Relaxed structures from a DFT study of C on Se's site in free-standing monolayer 1T-ZrSe2

They can include metastable forms and reference structures, such as a clean host or a free molecule. Learned potentials proposed many of the starting structures, and made any amorphous part.

A slab (CSe71Zr36, charge +1, net moment 1 μB), relaxed in HSE06:
108
Lattice="22.7534 0 0 -11.3767 19.705 0 0 0 19" pbc="T T F"
Se 2.039 0.858 7.807
Se 3.68 4.315 7.848
Se -0.133 4.622 7.804
Se 5.735 1.044 7.937
Se 7.56 4.357 7.949
Se 1.876 7.73 7.938
Se 9.503 1.085 7.997
Se 13.313 1.113 8.024
Se 11.373 4.375 8.022
Se 18.896 4.435 8.011
Se -1.97 7.738 8.003
Se 5.657 7.655 7.952
Se 9.47 7.658 8.007
Se 17.023 7.692 8.047
Se 7.579 10.947 8.028
Se -3.816 10.966 8.041
Se -0.004 10.975 8.011
Se 3.796 10.972 8.002
Se -5.685 14.201 8.042
Se -1.885 14.237 8.019
Se 1.919 14.246 8.013
Se 5.725 14.256 8.03
Se -7.558 17.413 8.007
Se 11.391 17.43 8.019
Se -3.771 17.497 8.01
Se 0.025 17.526 8.01
Se 3.84 17.541 8.025
Se 17.18 1.109 8.088
Se 21.136 1.255 8.13
Se 15.175 4.394 8.065
Se 13.261 7.664 8.057
Se 11.37 10.938 8.06
Se 15.152 10.939 8.061
Se 9.496 14.229 8.073
Se 13.275 14.182 8.053
Se 7.655 17.605 8.092
Zr 1.552 3.087 9.244
Zr 5.574 3.261 9.431
Zr 3.716 6.482 9.433
Zr 7.523 6.533 9.509
Zr 0 6.602 9.497
Zr -7.557 19.688 9.499
Zr 7.584 0.007 9.568
Zr 11.381 0.013 9.575
Zr 15.19 0.034 9.582
C -0.367 1.979 9.564
Zr 9.446 3.278 9.554
Zr 13.275 3.295 9.603
Zr 17.095 3.321 9.644
Zr -1.916 3.509 9.586
Zr 11.34 6.555 9.587
Zr 15.143 6.572 9.635
Zr -3.834 6.661 9.589
Zr 1.903 9.849 9.571
Zr 5.667 9.826 9.56
Zr 9.451 9.827 9.591
Zr 13.249 9.839 9.634
Zr -5.703 9.878 9.627
Zr -1.884 9.888 9.582
Zr -7.57 13.111 9.63
Zr -3.774 13.147 9.598
Zr 3.805 13.134 9.58
Zr 7.595 13.134 9.612
Zr 11.366 13.112 9.642
Zr 0.022 13.157 9.577
Zr -9.422 16.338 9.596
Zr -5.651 16.413 9.584
Zr -1.868 16.43 9.576
Zr 1.933 16.442 9.57
Zr 5.728 16.422 9.587
Zr -11.194 19.578 9.592
Zr 18.989 0.017 9.739
Zr 9.527 16.43 9.653
Se 3.591 2.216 10.936
Se 1.816 5.286 10.935
Se 5.603 5.424 11.03
Se 7.498 2.215 11.072
Se 11.347 2.198 11.134
Se 9.418 5.462 11.114
Se 3.771 8.668 11.075
Se 7.544 8.707 11.118
Se 0.013 8.784 11.119
Se 5.679 12.011 11.141
Se 1.919 12.058 11.138
Se 0.035 15.347 11.137
Se 3.825 15.351 11.138
Se -5.657 18.609 11.119
Se -1.87 18.623 11.134
Se 1.934 18.628 11.135
Se 15.168 2.198 11.166
Se 19.035 2.278 11.183
Se 13.24 5.474 11.174
Se 17.068 5.515 11.187
Se -1.864 5.583 11.171
Se 11.34 8.735 11.169
Se -3.786 8.794 11.176
Se 15.159 8.766 11.193
Se 9.465 12.012 11.181
Se 13.277 12.027 11.196
Se -5.666 12.053 11.19
Se -1.87 12.069 11.155
Se -7.547 15.313 11.18
Se -3.754 15.335 11.155
Se 7.59 15.321 11.174
Se 11.415 15.307 11.195
Se -9.369 18.586 11.176
Se 5.723 18.632 11.189
Se 9.591 18.631 11.188

A slab (CSe71Zr36, charge +1, net moment 1 μB), relaxed in HSE06:
108
Lattice="22.7534 0 0 -11.3767 19.705 0 0 0 19" pbc="T T F"
Se 20.617 0.958 7.655
Se 18.959 4.361 7.822
Se 11.361 17.522 7.817
Se 16.959 1.088 7.878
Se -3.791 10.92 7.948
Se -5.712 14.246 7.948
Se -1.912 14.222 7.944
Se 7.526 17.428 7.878
Se 3.752 17.493 7.926
Se 9.45 1.139 8.021
Se 13.223 1.111 7.969
Se 1.792 1.375 8.002
Se 0.192 4.147 8.004
Se 11.365 4.396 8.037
Se 15.157 4.383 7.958
Se -1.8 7.572 8.009
Se 17.1 7.625 7.979
Se 13.275 7.66 8.019
Se 0.022 10.902 7.964
Se 3.816 10.899 8.021
Se 7.593 10.929 8.037
Se 15.168 10.947 7.976
Se 11.374 10.951 8.019
Se 1.89 14.203 7.952
Se 5.677 14.18 7.969
Se 9.478 14.22 7.958
Se 13.257 14.282 7.978
Se -0.028 17.524 7.952
Se -7.616 17.644 8.009
Se -3.82 17.557 7.965
Se 5.62 1.165 8.116
Se 7.584 4.411 8.13
Se 1.922 7.569 8.116
Se 5.715 7.647 8.13
Se 9.481 7.663 8.091
Se 3.87 4.424 8.167
C 0.421 2.433 9.121
Zr 20.775 3.145 9.2
Zr 11.212 19.702 9.192
Zr 7.486 19.649 9.37
Zr 17.021 3.25 9.468
Zr -3.755 6.526 9.54
Zr 15.199 6.563 9.549
Zr -1.912 9.845 9.498
Zr 17.068 9.836 9.529
Zr -3.804 13.13 9.506
Zr -0.019 13.122 9.504
Zr 3.779 13.138 9.541
Zr 15.156 13.148 9.529
Zr 11.387 13.165 9.549
Zr -5.703 16.412 9.498
Zr -1.919 16.413 9.504
Zr 1.857 16.399 9.499
Zr 5.642 16.396 9.487
Zr 9.427 16.4 9.469
Zr -9.498 16.474 9.539
Zr -0.006 19.693 9.541
Zr 3.747 19.677 9.487
Zr 7.608 0.009 9.559
Zr 9.516 3.298 9.647
Zr 13.264 3.286 9.561
Zr 11.414 6.586 9.623
Zr 1.915 9.869 9.559
Zr 5.719 9.877 9.647
Zr 9.514 9.875 9.624
Zr 13.288 9.862 9.566
Zr 7.582 13.128 9.561
Zr 5.803 3.318 9.749
Zr 0.013 6.618 9.714
Zr 7.643 6.602 9.718
Zr 3.879 6.651 9.748
Zr -7.534 19.692 9.714
Zr 2.187 3.453 9.871
Se 19.059 2.143 10.932
Se 9.491 18.72 10.929
Se -1.87 5.21 10.982
Se 5.671 18.6 11.025
Se -9.697 18.764 10.979
Se 11.422 2.159 11.147
Se 15.216 2.16 11.075
Se 17.106 5.407 11.066
Se 13.325 5.458 11.137
Se -3.766 8.706 11.081
Se 15.203 8.75 11.11
Se -5.687 12.044 11.073
Se -1.91 12.019 11.066
Se 1.868 12.043 11.102
Se 5.684 12.097 11.147
Se 9.494 12.095 11.137
Se 13.283 12.076 11.11
Se -3.819 15.326 11.066
Se -0.027 15.311 11.07
Se 3.763 15.325 11.079
Se -7.618 15.375 11.081
Se 7.583 15.382 11.075
Se 11.34 15.395 11.066
Se -1.91 18.585 11.102
Se 1.881 18.586 11.079
Se 7.653 2.146 11.234
Se 9.545 5.473 11.223
Se -0.021 8.766 11.16
Se 3.789 8.839 11.233
Se 7.616 8.814 11.223
Se 11.421 8.784 11.173
Se -5.693 18.588 11.16
Se 3.872 2.152 11.344
Se 5.75 5.51 11.299
Se 1.903 5.561 11.345

A slab (CSe71Zr36), relaxed in HSE06:
108
Lattice="22.7534 0 0 -11.3767 19.705 0 0 0 19" pbc="T T F"
Se 20.707 0.862 7.793
Se 0.126 4.626 7.793
Se 19.066 4.318 7.855
Se 17.01 1.049 7.951
Se 13.245 1.087 8.026
Se 3.865 4.436 8.008
Se 11.379 4.374 8.047
Se 15.188 4.358 7.97
Se -1.884 7.734 7.951
Se 1.971 7.739 8.015
Se 13.279 7.659 8.026
Se 17.092 7.657 7.971
Se 15.174 10.947 8.047
Se -3.799 10.975 8.026
Se 0 10.979 8.036
Se -1.918 14.248 8.047
Se 7.556 17.413 8.014
Se 11.364 17.424 8.008
Se -0.026 17.526 8.047
Se 3.765 17.5 8.035
Se 5.581 1.109 8.096
Se 9.442 1.113 8.05
Se 1.625 1.251 8.116
Se 7.581 4.395 8.083
Se 5.73 7.69 8.063
Se 9.489 7.664 8.076
Se 7.599 10.939 8.077
Se 11.38 10.939 8.076
Se 3.815 10.967 8.062
Se 1.881 14.24 8.051
Se 5.682 14.202 8.062
Se 9.478 14.182 8.062
Se 13.257 14.226 8.083
Se -5.723 14.255 8.05
Se -3.834 17.54 8.051
Se -7.65 17.601 8.096
Zr -1.549 3.084 9.236
Zr 17.181 3.262 9.447
Zr -3.715 6.479 9.447
C 0.369 1.977 9.541
Zr 15.232 6.532 9.526
Zr -0.003 6.602 9.497
Zr 7.555 19.691 9.497
Zr 7.567 0.033 9.601
Zr 11.376 0.011 9.608
Zr 15.17 0.008 9.592
Zr 9.48 3.294 9.626
Zr 13.309 3.278 9.581
Zr 1.917 3.509 9.561
Zr 11.415 6.554 9.606
Zr 3.834 6.662 9.597
Zr -5.665 9.824 9.581
Zr -1.903 9.848 9.592
Zr 13.304 9.826 9.606
Zr 1.881 9.889 9.596
Zr 5.701 9.879 9.642
Zr -3.802 13.132 9.608
Zr 3.772 13.149 9.618
Zr 7.568 13.112 9.642
Zr 15.16 13.131 9.626
Zr -0.021 13.156 9.61
Zr 9.42 16.338 9.596
Zr -5.726 16.42 9.601
Zr -1.932 16.441 9.605
Zr 1.868 16.43 9.61
Zr 5.649 16.417 9.595
Zr 11.194 19.574 9.562
Zr 3.771 0.012 9.739
Zr 5.66 3.319 9.652
Zr 7.613 6.57 9.654
Zr 9.505 9.838 9.652
Zr 11.389 13.111 9.654
Zr 13.229 16.427 9.653
Se 19.172 2.21 10.936
Se -1.808 5.281 10.936
Se 17.153 5.423 11.043
Se 15.261 2.216 11.091
Se 13.335 5.465 11.133
Se -3.768 8.665 11.091
Se 15.208 8.708 11.133
Se -0.011 8.773 11.129
Se 5.67 18.612 11.129
Se 7.579 2.199 11.182
Se 11.406 2.2 11.159
Se 3.707 2.277 11.175
Se 5.679 5.511 11.196
Se 9.51 5.475 11.193
Se 1.855 5.562 11.167
Se 11.412 8.737 11.185
Se 3.783 8.784 11.189
Se 7.592 8.767 11.207
Se -5.683 12.011 11.16
Se 9.477 12.031 11.207
Se 13.287 12.015 11.193
Se -1.919 12.053 11.163
Se 1.876 12.062 11.177
Se 5.671 12.052 11.206
Se -7.595 15.326 11.182
Se -0.031 15.344 11.17
Se 3.765 15.334 11.177
Se 7.557 15.321 11.189
Se 11.34 15.315 11.196
Se -3.83 15.351 11.163
Se -9.598 18.64 11.176
Se -5.729 18.634 11.201
Se -1.937 18.631 11.163
Se 1.875 18.625 11.163
Se 9.383 18.602 11.167

A slab (CSe71Zr36, charge -1, net moment 1 μB), relaxed in HSE06:
108
Lattice="22.7534 0 0 -11.3767 19.705 0 0 0 19" pbc="T T F"
Se 2.041 0.861 7.794
Se 3.68 4.313 7.845
Se -0.129 4.619 7.79
Se 5.736 1.044 7.941
Se 7.558 4.355 7.947
Se 1.877 7.73 7.935
Se 5.656 7.653 7.944
Se 9.502 1.084 8
Se 13.31 1.111 8.019
Se 11.372 4.374 8.015
Se 18.89 4.435 7.998
Se -1.974 7.738 8.008
Se 9.471 7.658 7.993
Se 13.263 7.666 8.048
Se 17.022 7.691 8.047
Se 7.579 10.947 8.015
Se -0.007 10.977 8.021
Se 3.795 10.973 7.998
Se -1.889 14.237 8.039
Se 1.914 14.247 8.02
Se 5.722 14.257 8.02
Se -7.559 17.411 8.016
Se 11.39 17.424 8.003
Se -3.772 17.495 8.026
Se 0.021 17.523 8.023
Se 3.835 17.54 8.022
Se 17.174 1.112 8.074
Se 21.127 1.248 8.111
Se 15.173 4.396 8.059
Se 11.374 10.938 8.051
Se 15.153 10.939 8.065
Se -3.818 10.968 8.057
Se -5.685 14.201 8.059
Se 9.499 14.227 8.061
Se 13.275 14.182 8.052
Se 7.656 17.6 8.076
Zr 1.547 3.083 9.237
Zr 5.574 3.261 9.435
Zr 3.717 6.482 9.431
C -0.373 1.975 9.543
Zr 7.53 6.536 9.499
Zr -0.004 6.603 9.49
Zr 5.672 9.828 9.549
Zr -7.559 19.684 9.497
Zr 7.585 0.007 9.575
Zr 11.384 0.015 9.579
Zr 15.194 0.039 9.576
Zr 9.45 3.282 9.551
Zr 13.278 3.3 9.595
Zr 17.09 3.324 9.638
Zr -1.924 3.506 9.562
Zr 11.346 6.56 9.578
Zr 15.138 6.577 9.637
Zr -3.845 6.663 9.595
Zr 9.457 9.829 9.579
Zr 13.249 9.839 9.636
Zr -1.889 9.887 9.591
Zr 1.903 9.85 9.57
Zr 17.043 9.877 9.639
Zr -3.779 13.145 9.619
Zr 3.81 13.136 9.577
Zr 7.602 13.135 9.597
Zr 11.369 13.106 9.64
Zr 15.178 13.106 9.642
Zr 0.022 13.158 9.591
Zr -9.426 16.328 9.602
Zr -5.655 16.41 9.598
Zr -1.867 16.43 9.594
Zr 1.94 16.446 9.576
Zr 5.735 16.424 9.577
Zr 9.528 16.423 9.642
Zr -11.2 19.571 9.567
Zr 18.986 0.015 9.72
Se 3.585 2.212 10.931
Se 1.811 5.287 10.927
Se 5.606 5.427 11.023
Se 7.499 2.219 11.071
Se 11.35 2.203 11.132
Se 9.421 5.466 11.107
Se 3.774 8.669 11.067
Se 7.547 8.711 11.106
Se 0.018 8.777 11.118
Se 5.685 12.012 11.132
Se 1.926 12.055 11.14
Se 0.039 15.348 11.148
Se 3.833 15.351 11.137
Se -5.662 18.616 11.125
Se -1.868 18.629 11.143
Se 1.939 18.633 11.138
Se 15.171 2.201 11.164
Se 19.043 2.274 11.171
Se 13.241 5.475 11.173
Se 17.071 5.512 11.191
Se -1.855 5.566 11.164
Se 11.341 8.737 11.165
Se -3.779 8.788 11.188
Se 15.16 8.767 11.202
Se 9.466 12.013 11.175
Se 13.276 12.028 11.206
Se -5.667 12.052 11.21
Se -1.868 12.065 11.17
Se -7.551 15.32 11.193
Se -3.757 15.338 11.172
Se 7.594 15.322 11.167
Se 11.412 15.312 11.195
Se -9.381 18.6 11.171
Se 5.729 18.634 11.18
Se 9.592 18.638 11.176

A slab (CSe71Zr36, charge -1, net moment 1 μB), relaxed in HSE06:
108
Lattice="22.7534 0 0 -11.3767 19.705 0 0 0 19" pbc="T T F"
Se 1.943 1.067 7.871
Se 20.804 1.054 7.858
Se 0.009 4.448 7.855
Se 3.801 4.387 7.935
Se 18.96 4.38 7.914
Se 11.374 17.501 7.937
Se 5.698 1.084 7.971
Se 9.484 1.09 8.007
Se 13.267 1.088 8.006
Se 17.047 1.081 7.963
Se 7.595 4.382 7.986
Se 11.376 4.375 8.003
Se 15.159 4.38 7.975
Se -1.895 7.687 7.962
Se 1.903 7.685 7.972
Se 5.694 7.674 7.994
Se 9.48 7.666 8.002
Se 13.269 7.665 7.994
Se 17.059 7.672 7.975
Se 11.374 10.946 8.002
Se 15.172 10.949 8.003
Se -3.79 10.956 8.006
Se 0.003 10.957 8.015
Se 3.794 10.954 8.02
Se 7.579 10.95 8.017
Se -5.683 14.231 8.008
Se -1.893 14.232 8.023
Se 1.897 14.231 8.029
Se 5.683 14.227 8.02
Se 9.474 14.22 7.995
Se 13.275 14.22 7.988
Se -7.57 17.512 7.972
Se -3.786 17.512 8.011
Se 0.002 17.513 8.023
Se 3.786 17.508 8.015
Se 7.57 17.5 7.974
Zr 3.768 0.013 9.527
Zr 18.991 0.015 9.511
Zr -0.002 0.169 9.511
Zr -1.75 3.203 9.496
Zr 1.75 3.205 9.509
Zr 5.63 3.287 9.499
Zr 17.119 3.286 9.483
Zr -3.766 6.52 9.483
Zr 0.004 6.538 9.506
Zr 3.772 6.524 9.508
Zr 15.186 6.559 9.539
Zr 9.508 16.463 9.51
Zr 13.24 16.468 9.501
Zr 7.573 0.01 9.567
Zr 11.378 0.004 9.578
Zr 15.184 0.009 9.566
Zr 9.465 3.283 9.563
Zr 13.286 3.282 9.559
Zr 7.571 6.559 9.552
Zr 11.378 6.564 9.556
Zr -5.68 9.842 9.559
Zr -1.897 9.836 9.566
Zr 1.896 9.839 9.575
Zr 5.681 9.842 9.579
Zr 9.478 9.854 9.565
Zr 13.277 9.854 9.557
Zr -3.795 13.134 9.579
Zr 0 13.131 9.588
Zr 3.796 13.135 9.59
Zr 7.591 13.149 9.58
Zr -7.591 13.15 9.565
Zr 11.378 13.153 9.553
Zr -5.703 16.426 9.568
Zr -1.902 16.424 9.582
Zr 1.901 16.424 9.588
Zr 5.701 16.428 9.576
C 0.001 2.19 10.228
Se 3.745 2.195 11.07
Se 7.558 2.203 11.102
Se 11.38 2.199 11.125
Se 15.202 2.208 11.095
Se 19.014 2.196 11.056
Se -1.874 5.427 11.056
Se 1.865 5.433 11.071
Se 5.666 5.459 11.094
Se 9.476 5.476 11.12
Se 13.284 5.477 11.113
Se 17.091 5.459 11.076
Se -3.791 8.72 11.095
Se -0.002 8.734 11.106
Se 3.789 8.725 11.113
Se 7.587 8.747 11.127
Se 15.172 8.746 11.113
Se 11.38 8.755 11.121
Se -5.694 12.034 11.126
Se -1.901 12.032 11.137
Se 1.897 12.033 11.144
Se 5.695 12.038 11.142
Se 9.491 12.044 11.128
Se 13.268 12.044 11.121
Se -7.608 15.341 11.103
Se -3.802 15.329 11.135
Se -0.002 15.328 11.145
Se 3.801 15.33 11.144
Se 7.61 15.345 11.115
Se 11.379 15.351 11.096
Se -9.507 18.649 11.071
Se -5.706 18.621 11.109
Se -1.904 18.618 11.135
Se 1.902 18.62 11.137
Se 5.707 18.625 11.107
Se 9.501 18.656 11.073

A slab (CSe71Zr36, charge +2), relaxed in rev-vdW-DF2:
108
Lattice="22.6628 0 0 -11.3314 19.6266 0 0 0 19" pbc="T T F"
Se 20.537 0.953 7.609
Se 16.891 1.1 7.831
Se 18.881 4.361 7.806
Se 7.509 17.349 7.831
Se 11.329 17.442 7.806
Se 13.163 1.12 7.923
Se 15.092 4.374 7.939
Se 0.025 10.848 7.932
Se -3.784 10.866 7.927
Se 1.885 14.141 7.893
Se 5.663 14.111 7.924
Se -5.702 14.187 7.927
Se -1.913 14.16 7.892
Se 9.446 14.154 7.94
Se 3.744 17.426 7.865
Se -3.812 17.495 7.931
Se -0.031 17.459 7.893
Se 9.402 1.153 7.995
Se 1.816 1.371 7.999
Se 0.207 4.157 7.999
Se 11.316 4.389 8.034
Se -1.797 7.535 8.005
Se 13.212 7.634 8.023
Se 17.031 7.59 7.976
Se 3.811 10.837 7.996
Se 7.571 10.876 8.034
Se 11.329 10.896 8.023
Se 15.101 10.899 7.979
Se 13.2 14.225 7.976
Se -7.593 17.573 8.005
Se 5.582 1.166 8.109
Se 7.548 4.392 8.136
Se 1.913 7.522 8.109
Se 5.689 7.612 8.137
Se 9.433 7.627 8.099
Se 3.857 4.408 8.187
C 0.406 2.415 9.128
Zr 20.691 3.134 9.183
Zr 11.171 19.624 9.184
Zr 7.465 19.575 9.334
Zr 1.849 16.333 9.45
Zr 5.62 16.338 9.449
Zr 3.739 19.595 9.449
Zr 16.95 3.233 9.46
Zr -1.906 9.809 9.485
Zr 16.99 9.798 9.546
Zr -3.784 13.08 9.488
Zr -0.015 13.072 9.468
Zr 3.772 13.097 9.511
Zr 15.092 13.086 9.546
Zr -5.678 16.342 9.485
Zr -1.906 16.348 9.468
Zr 9.386 16.334 9.461
Zr 0.008 19.615 9.51
Zr 7.591 0.003 9.551
Zr 13.213 3.273 9.562
Zr -3.735 6.499 9.575
Zr 15.148 6.537 9.564
Zr 1.91 9.843 9.551
Zr 13.229 9.818 9.598
Zr 7.553 13.077 9.563
Zr 11.347 13.121 9.564
Zr -9.459 16.413 9.575
Zr 9.483 3.285 9.663
Zr 0.023 6.608 9.735
Zr 11.378 6.558 9.651
Zr 5.698 9.841 9.663
Zr 9.48 9.845 9.651
Zr -7.486 19.613 9.734
Zr 5.79 3.31 9.783
Zr 3.873 6.63 9.784
Zr 7.63 6.586 9.754
Zr 2.183 3.441 9.908
Se 18.981 2.121 10.935
Se 9.438 18.648 10.935
Se -1.872 5.166 11.003
Se -0.019 15.254 11.049
Se 5.641 18.522 11.011
Se -9.682 18.693 11.003
Se 15.16 2.134 11.077
Se 17.029 5.372 11.099
Se -3.745 8.679 11.105
Se -5.658 11.998 11.098
Se -1.897 11.981 11.067
Se 1.851 12.008 11.099
Se -7.576 15.315 11.105
Se -3.792 15.264 11.067
Se 3.743 15.269 11.063
Se 7.54 15.333 11.077
Se 11.279 15.332 11.099
Se -1.896 18.497 11.099
Se 1.875 18.504 11.062
Se 11.385 2.131 11.164
Se 13.27 5.422 11.173
Se 11.375 8.748 11.219
Se 15.146 8.709 11.152
Se -0.025 8.752 11.184
Se 13.227 12.033 11.152
Se 5.65 12.065 11.164
Se 9.442 12.053 11.174
Se -5.653 18.5 11.184
Se 7.633 2.12 11.258
Se 9.506 5.444 11.27
Se 3.764 8.821 11.258
Se 7.58 8.781 11.27
Se 3.853 2.13 11.391
Se 1.883 5.543 11.391
Se 5.712 5.478 11.35

A slab (CSe71Zr36, charge +1, net moment 1 μB), relaxed in rev-vdW-DF2:
108
Lattice="22.6628 0 0 -11.3314 19.6266 0 0 0 19" pbc="T T F"
Se 20.626 0.864 7.778
Se 19.005 4.293 7.827
Se 0.121 4.603 7.776
Se 16.946 1.042 7.914
Se 15.134 4.337 7.919
Se 17.03 7.623 7.919
Se -1.873 7.701 7.913
Se 9.397 1.105 8.01
Se 13.194 1.074 7.978
Se 3.852 4.417 7.98
Se 7.546 4.374 8.041
Se 11.333 4.352 7.991
Se 9.45 7.632 8.021
Se 13.227 7.628 7.968
Se 1.963 7.708 7.984
Se 5.703 7.665 8.022
Se -3.776 10.934 7.978
Se 0.006 10.931 7.998
Se 3.8 10.928 8.028
Se 7.567 10.897 8.032
Se 11.336 10.899 8.022
Se 15.117 10.908 7.992
Se 5.657 14.144 8.029
Se 9.434 14.126 8.024
Se -5.702 14.206 8.011
Se -1.91 14.19 8.004
Se 1.875 14.183 8.015
Se 13.204 14.176 8.043
Se 7.527 17.344 7.986
Se 3.757 17.427 7.999
Se 11.321 17.353 7.982
Se -3.819 17.47 8.015
Se -0.023 17.456 8.004
Se 5.551 1.1 8.075
Se 1.649 1.226 8.115
Se -7.62 17.54 8.076
Zr -1.56 3.082 9.257
Zr 17.104 3.245 9.431
Zr -3.7 6.461 9.432
Zr 13.246 3.267 9.546
Zr 15.175 6.504 9.492
Zr 0.005 6.571 9.49
Zr -5.649 9.792 9.545
Zr 7.534 19.61 9.493
Zr 7.536 0.036 9.594
Zr 11.336 0.01 9.585
Zr 15.115 0.011 9.576
C 0.369 1.968 9.559
Zr 9.437 3.278 9.603
Zr 1.923 3.505 9.571
Zr 7.586 6.541 9.627
Zr 11.371 6.53 9.569
Zr 3.822 6.645 9.59
Zr -1.896 9.803 9.575
Zr 5.682 9.838 9.628
Zr 9.464 9.8 9.618
Zr 13.249 9.786 9.57
Zr 1.869 9.854 9.589
Zr -3.784 13.076 9.585
Zr -0.022 13.109 9.591
Zr 3.762 13.093 9.613
Zr 7.541 13.059 9.628
Zr 11.347 13.057 9.629
Zr 15.1 13.085 9.605
Zr 9.375 16.267 9.591
Zr -5.707 16.354 9.594
Zr -1.933 16.381 9.588
Zr 1.856 16.363 9.592
Zr 5.621 16.352 9.591
Zr 11.148 19.479 9.575
Zr 5.632 3.309 9.652
Zr 13.169 16.363 9.654
Zr 3.759 0.01 9.751
Se 19.079 2.21 10.961
Se -1.817 5.27 10.96
Se 17.074 5.407 11.046
Se 15.196 2.212 11.092
Se 13.281 5.444 11.121
Se -3.76 8.632 11.091
Se -0.014 8.744 11.142
Se 15.146 8.674 11.121
Se 5.64 18.538 11.143
Se 7.56 2.192 11.194
Se 11.366 2.197 11.156
Se 3.698 2.278 11.204
Se 5.666 5.496 11.206
Se 9.477 5.458 11.186
Se 1.853 5.559 11.188
Se 7.571 8.733 11.205
Se 11.372 8.699 11.171
Se 3.774 8.756 11.201
Se -5.662 11.956 11.156
Se -1.917 12.007 11.167
Se 1.863 12.015 11.189
Se 5.647 12.004 11.217
Se 9.442 11.974 11.206
Se 13.232 11.96 11.187
Se 11.293 15.243 11.208
Se -7.561 15.255 11.195
Se -3.809 15.287 11.169
Se -0.03 15.282 11.174
Se 3.746 15.276 11.189
Se 7.524 15.251 11.203
Se 9.331 18.513 11.191
Se -9.566 18.556 11.207
Se -5.697 18.554 11.224
Se -1.924 18.553 11.169
Se 1.863 18.555 11.167

A slab (CSe71Zr36, net moment 2 μB), relaxed in rev-vdW-DF2:
108
Lattice="22.6628 0 0 -11.3314 19.6266 0 0 0 19" pbc="T T F"
Se 1.962 1.048 7.845
Se 20.703 1.048 7.842
Se 0.002 4.444 7.842
Se 5.686 1.074 7.938
Se 16.977 1.073 7.932
Se 11.33 4.349 7.939
Se 3.774 4.359 7.892
Se 7.56 4.354 7.928
Se 15.101 4.354 7.922
Se 18.891 4.358 7.886
Se 5.663 7.642 7.928
Se 9.441 7.632 7.921
Se 13.219 7.633 7.918
Se 17 7.642 7.922
Se -1.884 7.658 7.932
Se 1.886 7.658 7.935
Se 7.543 10.91 7.941
Se 11.331 10.904 7.92
Se 15.119 10.911 7.938
Se 9.433 14.172 7.927
Se 13.229 14.173 7.926
Se -7.53 17.437 7.937
Se 7.531 17.435 7.935
Se 11.332 17.451 7.891
Se 9.446 1.076 7.966
Se 13.215 1.075 7.963
Se -3.766 10.915 7.962
Se 0.001 10.915 7.979
Se 3.767 10.914 7.966
Se -5.651 14.18 7.964
Se -1.883 14.178 7.99
Se 1.884 14.177 7.991
Se 5.651 14.178 7.965
Se -3.768 17.441 7.982
Se 0 17.44 7.991
Se 3.768 17.44 7.979
Zr 3.733 0.025 9.519
Zr 18.93 0.026 9.514
Zr 0 0.234 9.542
Zr -1.686 3.154 9.539
Zr 1.686 3.154 9.542
Zr 5.587 3.27 9.481
Zr 9.422 3.269 9.528
Zr 13.241 3.269 9.525
Zr 17.075 3.271 9.474
Zr -3.738 6.475 9.474
Zr 0 6.49 9.515
Zr 3.738 6.475 9.48
Zr 7.532 6.529 9.494
Zr 11.331 6.536 9.499
Zr 15.13 6.529 9.487
Zr -5.654 9.796 9.524
Zr 5.654 9.796 9.529
Zr 9.437 9.817 9.501
Zr 13.226 9.817 9.498
Zr -7.563 13.104 9.527
Zr 7.563 13.103 9.529
Zr 11.332 13.11 9.492
Zr -9.481 16.424 9.48
Zr 9.481 16.423 9.479
Zr 7.532 0.012 9.565
Zr 11.332 0.008 9.567
Zr 15.131 0.012 9.56
Zr -1.888 9.787 9.559
Zr 1.888 9.788 9.562
Zr -3.784 13.08 9.565
Zr 0 13.075 9.578
Zr 3.784 13.08 9.567
Zr -5.687 16.369 9.564
Zr -1.896 16.36 9.579
Zr 1.896 16.36 9.578
Zr 5.687 16.369 9.562
C -0.001 2.181 10.285
Se 3.753 2.18 11.094
Se 7.537 2.204 11.106
Se 11.333 2.199 11.12
Se 15.127 2.205 11.101
Se 18.909 2.181 11.088
Se -1.877 5.432 11.088
Se 1.875 5.432 11.092
Se 5.652 5.444 11.084
Se 17.011 5.444 11.077
Se 9.438 5.465 11.094
Se 13.227 5.465 11.091
Se -3.789 8.695 11.1
Se -0.001 8.713 11.124
Se 3.788 8.696 11.106
Se 7.563 8.712 11.095
Se 11.333 8.723 11.085
Se 15.101 8.711 11.09
Se -5.681 11.984 11.118
Se -1.896 11.986 11.147
Se 1.895 11.987 11.148
Se 5.681 11.985 11.122
Se 9.457 11.992 11.094
Se 13.207 11.992 11.092
Se -7.583 15.268 11.105
Se -3.786 15.261 11.148
Se 3.787 15.263 11.148
Se 7.583 15.269 11.105
Se 11.331 15.281 11.083
Se -5.674 18.541 11.127
Se -1.89 18.546 11.149
Se 1.892 18.546 11.148
Se 5.675 18.542 11.124
Se -9.455 18.557 11.093
Se 9.454 18.557 11.091
Se 0 15.265 11.158
